Relaxed structures: P21/c Pt5Se4(001) on R-3m Y2C(0001)

4 cells of Pt5Se4(001) on 11 of Y2C(0001), with [010] along [41-50]; the film is strained by +4.2% and −2.7% in the plane and −0.8% along its normal. The learned potential PET-MAD placed the film on the substrate, for up to three pairs of terminations. DFT then relaxed up to 6 Å on each side of the interface, with the rest of the substrate held and the rest of the film rigid, and the same atoms of each slab alone.

The interface (22 C, 60 Pt, 48 Se and 44 Y atoms), relaxed in r2SCAN+rVV10:
174
Lattice="-1.8051 9.3795 0 -12.6356 -3.1265 0 0 0 40.32" pbc="T T F"
Y -12.618 -1.03 7.451
Y -9.008 -1.03 7.451
Y -5.398 -1.03 7.451
Y -10.813 2.097 7.451
Y -7.203 2.097 7.451
Y -3.593 2.097 7.451
Y -12.618 5.223 7.451
Y -9.008 5.223 7.451
Y -5.398 5.223 7.451
Y -1.788 5.223 7.451
Y -3.593 8.35 7.451
C -10.816 -2.07 8.745
C -12.621 1.056 8.745
C -9.011 1.056 8.745
C -5.401 1.056 8.745
C -1.791 1.056 8.745
C -10.816 4.183 8.745
C -7.206 4.183 8.745
C -3.596 4.183 8.745
C -9.011 7.309 8.745
C -5.401 7.309 8.745
C -1.791 7.309 8.745
Y -12.616 -3.114 10.13
Y -10.811 0.013 10.13
Y -7.201 0.013 10.13
Y -3.59 0.013 10.13
Y -12.616 3.139 10.13
Y -9.006 3.139 10.13
Y -5.396 3.139 10.13
Y -1.785 3.139 10.13
Y -10.811 6.266 10.13
Y -7.201 6.266 10.13
Y -3.59 6.266 10.13
Y -5.48 1.01 13.423
Y -1.759 1.079 13.447
Y -3.578 4.192 13.409
Y -5.442 7.28 13.392
Y -7.29 4.12 13.476
Y -9.068 7.257 13.549
Y -1.782 7.309 13.543
Y -10.838 -2.068 13.578
Y -9.042 1.019 13.602
Y -12.61 1.089 13.588
Y -10.868 4.136 13.61
C -3.624 -0.018 14.697
C -5.441 3.097 14.756
C -1.792 3.186 14.806
C -7.27 6.23 14.843
C -3.623 6.262 14.77
C -10.848 -0.006 14.895
C -0.047 0.052 14.925
C -10.874 6.221 14.91
C -7.188 -0.017 14.95
C -12.7 3.14 14.961
C -9.014 3.071 14.953
Y -3.628 2.079 15.966
Y -5.433 5.184 16.011
Y -5.339 -1.054 16.143
Y -3.714 8.341 16.069
Y -9.04 5.128 16.232
Y -8.971 -1.084 16.271
Y -12.651 -0.977 16.259
Y -7.132 2.076 16.258
Y -12.694 5.236 16.285
Y -1.909 5.194 16.254
Y -10.827 2.09 16.385
Pt -11.157 4.402 18.449
Pt -10.429 -0.331 18.46
Pt -4.108 1.143 18.485
Se -2.482 3.06 18.473
Pt -4.851 6.067 18.511
Se -8.833 1.524 18.554
Se -6.52 4.187 18.639
Se -9.76 6.409 18.594
Se -12.777 2.544 18.716
Se -3.233 7.807 18.725
Se -11.89 -2.24 18.753
Se -5.691 -0.614 18.896
Pt -2.635 -0.058 20.331
Pt -0.818 2.104 20.308
Pt -5.387 2.634 20.285
Pt -9.862 3.078 20.333
Pt -3.519 4.603 20.255
Pt -8.066 5.283 20.3
Pt -9.017 -1.57 20.366
Pt -7.197 0.585 20.389
Pt -11.67 1.055 20.384
Pt -12.531 5.71 20.391
Pt -1.693 6.788 20.377
Pt -6.247 7.303 20.398
Se -4.193 1.135 21.831
Se -5.027 5.745 21.846
Se -10.515 -0.45 21.902
Se -8.312 2.111 21.933
Se -1.957 3.62 21.874
Se -11.372 4.204 21.892
Se -9.179 6.765 21.916
Se -2.857 8.318 21.934
Pt -12.113 -2.305 22.228
Pt -5.797 -0.719 22.235
Pt -13.011 2.357 22.238
Pt -6.701 3.959 22.192
Pt -9.408 0.811 23.876
Pt -3.09 2.374 23.876
Pt -10.31 5.501 23.876
Pt -3.993 7.064 23.876
Se -7.216 -0.127 24.199
Se -0.899 1.436 24.199
Se -8.119 4.562 24.199
Se -1.801 6.126 24.199
Se -11.594 1.737 24.293
Se -5.276 3.3 24.293
Se -12.496 6.427 24.293
Se -6.178 7.99 24.293
Pt -10.136 -1.034 25.745
Pt -3.818 0.529 25.745
Pt -8.642 2.612 25.707
Pt -11.038 3.656 25.745
Pt -2.325 4.175 25.707
Pt -4.72 5.219 25.745
Pt -9.545 7.302 25.707
Pt -3.227 8.865 25.707
Pt -12.529 0.006 25.784
Pt -6.211 1.569 25.784
Pt -13.431 4.696 25.784
Pt -7.113 6.259 25.784
Se -9.581 0.878 27.197
Se -3.263 2.441 27.197
Se -10.484 5.568 27.197
Se -4.166 7.131 27.197
Se -6.739 -0.383 27.294
Se -0.421 1.18 27.294
Se -7.641 4.307 27.294
Se -1.324 5.87 27.294
Pt -11.766 1.807 27.617
Pt -5.448 3.37 27.617
Pt -12.668 6.497 27.617
Pt -6.351 8.06 27.617
Pt -8.161 0.242 29.29
Pt -1.843 1.806 29.29
Pt -9.064 4.932 29.29
Pt -2.746 6.495 29.29
Se -9.789 -1.6 29.587
Se -3.471 -0.037 29.587
Se -12.906 0.561 29.587
Se -6.588 2.124 29.587
Se -10.691 3.09 29.587
Se -4.373 4.653 29.587
Se -13.808 5.25 29.587
Se -7.491 6.814 29.587
Pt -9.484 1.534 31.131
Pt -3.166 3.098 31.131
Pt -10.387 6.224 31.131
Pt -4.069 7.787 31.131
Pt -6.822 -1.05 31.191
Pt -11.341 -0.447 31.154
Pt -0.504 0.513 31.191
Pt -5.024 1.116 31.154
Pt -7.725 3.64 31.191
Pt -12.244 4.243 31.154
Pt -1.407 5.203 31.191
Pt -5.926 5.806 31.154
Pt -9.967 -1.796 32.842
Pt -3.649 -0.232 32.842
Se -8.363 0.059 32.755
Se -12.443 1.038 32.845
Se -2.046 1.622 32.755
Se -6.125 2.601 32.845
Pt -10.869 2.894 32.842
Pt -4.551 4.457 32.842
Se -9.266 4.748 32.755
Se -13.345 5.728 32.845
Se -2.948 6.312 32.755
Se -7.027 7.291 32.845

The strained slab of P21/c Pt5Se4(001) alone (60 Pt and 48 Se atoms), relaxed in r2SCAN+rVV10:
108
Lattice="-1.8051 9.3795 0 -12.6356 -3.1265 0 0 0 28" pbc="T T F"
Pt -10.316 -0.269 6.873
Pt -3.998 1.294 6.873
Se -8.767 1.595 6.91
Se -2.449 3.158 6.91
Pt -11.219 4.42 6.873
Pt -4.901 5.984 6.873
Se -9.669 6.285 6.91
Se -3.351 7.848 6.91
Se -11.902 -2.114 7.012
Se -5.584 -0.551 7.012
Se -12.805 2.576 7.012
Se -6.487 4.139 7.012
Pt -8.952 -1.592 8.595
Pt -2.634 -0.029 8.595
Pt -7.141 0.559 8.558
Pt -11.683 1.097 8.621
Pt -0.824 2.122 8.558
Pt -5.365 2.661 8.62
Pt -9.854 3.098 8.595
Pt -3.537 4.661 8.595
Pt -8.044 5.248 8.558
Pt -12.585 5.787 8.62
Pt -1.726 6.811 8.558
Pt -6.268 7.35 8.62
Se -8.288 2.086 10.141
Se -1.97 3.649 10.141
Se -9.19 6.776 10.141
Se -2.873 8.339 10.141
Se -10.507 -0.447 10.153
Se -4.189 1.117 10.153
Se -11.409 4.243 10.153
Se -5.092 5.806 10.153
Pt -12.131 -2.291 10.467
Pt -5.813 -0.728 10.467
Pt -13.033 2.399 10.467
Pt -6.716 3.962 10.467
Pt -9.423 0.835 12.131
Pt -3.105 2.399 12.131
Pt -10.325 5.525 12.131
Pt -4.007 7.088 12.131
Se -7.231 -0.103 12.453
Se -0.913 1.46 12.453
Se -11.608 1.761 12.547
Se -5.29 3.325 12.547
Se -8.134 4.586 12.453
Se -1.816 6.15 12.453
Se -12.511 6.451 12.547
Se -6.193 8.014 12.547
Pt -10.15 -1.01 13.999
Pt -12.543 0.03 14.038
Pt -3.832 0.553 13.999
Pt -6.225 1.593 14.038
Pt -8.657 2.636 13.961
Pt -11.053 3.68 13.999
Pt -2.339 4.199 13.961
Pt -13.446 4.72 14.038
Pt -4.735 5.243 13.999
Pt -7.128 6.283 14.038
Pt -9.56 7.326 13.961
Pt -3.242 8.889 13.961
Se -6.753 -0.359 15.548
Se -9.596 0.902 15.451
Se -0.436 1.204 15.548
Se -3.278 2.465 15.451
Se -7.656 4.331 15.548
Se -10.498 5.592 15.451
Se -1.338 5.894 15.548
Se -4.181 7.155 15.451
Pt -11.78 1.831 15.871
Pt -5.463 3.394 15.871
Pt -12.683 6.521 15.871
Pt -6.365 8.084 15.871
Pt -8.176 0.267 17.544
Pt -1.858 1.83 17.544
Pt -9.078 4.956 17.544
Pt -2.76 6.52 17.544
Se -9.803 -1.576 17.841
Se -3.485 -0.013 17.841
Se -12.921 0.585 17.841
Se -6.603 2.148 17.841
Se -10.706 3.114 17.841
Se -4.388 4.677 17.841
Se -13.823 5.274 17.841
Se -7.505 6.838 17.841
Pt -6.837 -1.026 19.445
Pt -11.356 -0.423 19.408
Pt -0.519 0.537 19.445
Pt -5.038 1.14 19.408
Pt -9.499 1.559 19.385
Pt -3.181 3.122 19.385
Pt -7.739 3.664 19.445
Pt -12.259 4.267 19.408
Pt -1.421 5.227 19.445
Pt -5.941 5.83 19.408
Pt -10.401 6.248 19.385
Pt -4.083 7.812 19.385
Se -8.378 0.083 21.009
Se -2.06 1.646 21.009
Se -9.28 4.773 21.009
Se -2.963 6.336 21.009
Pt -9.981 -1.771 21.096
Pt -3.664 -0.208 21.096
Se -12.457 1.062 21.099
Se -6.139 2.625 21.099
Pt -10.884 2.918 21.096
Pt -4.566 4.481 21.096
Se -13.36 5.752 21.099
Se -7.042 7.315 21.099
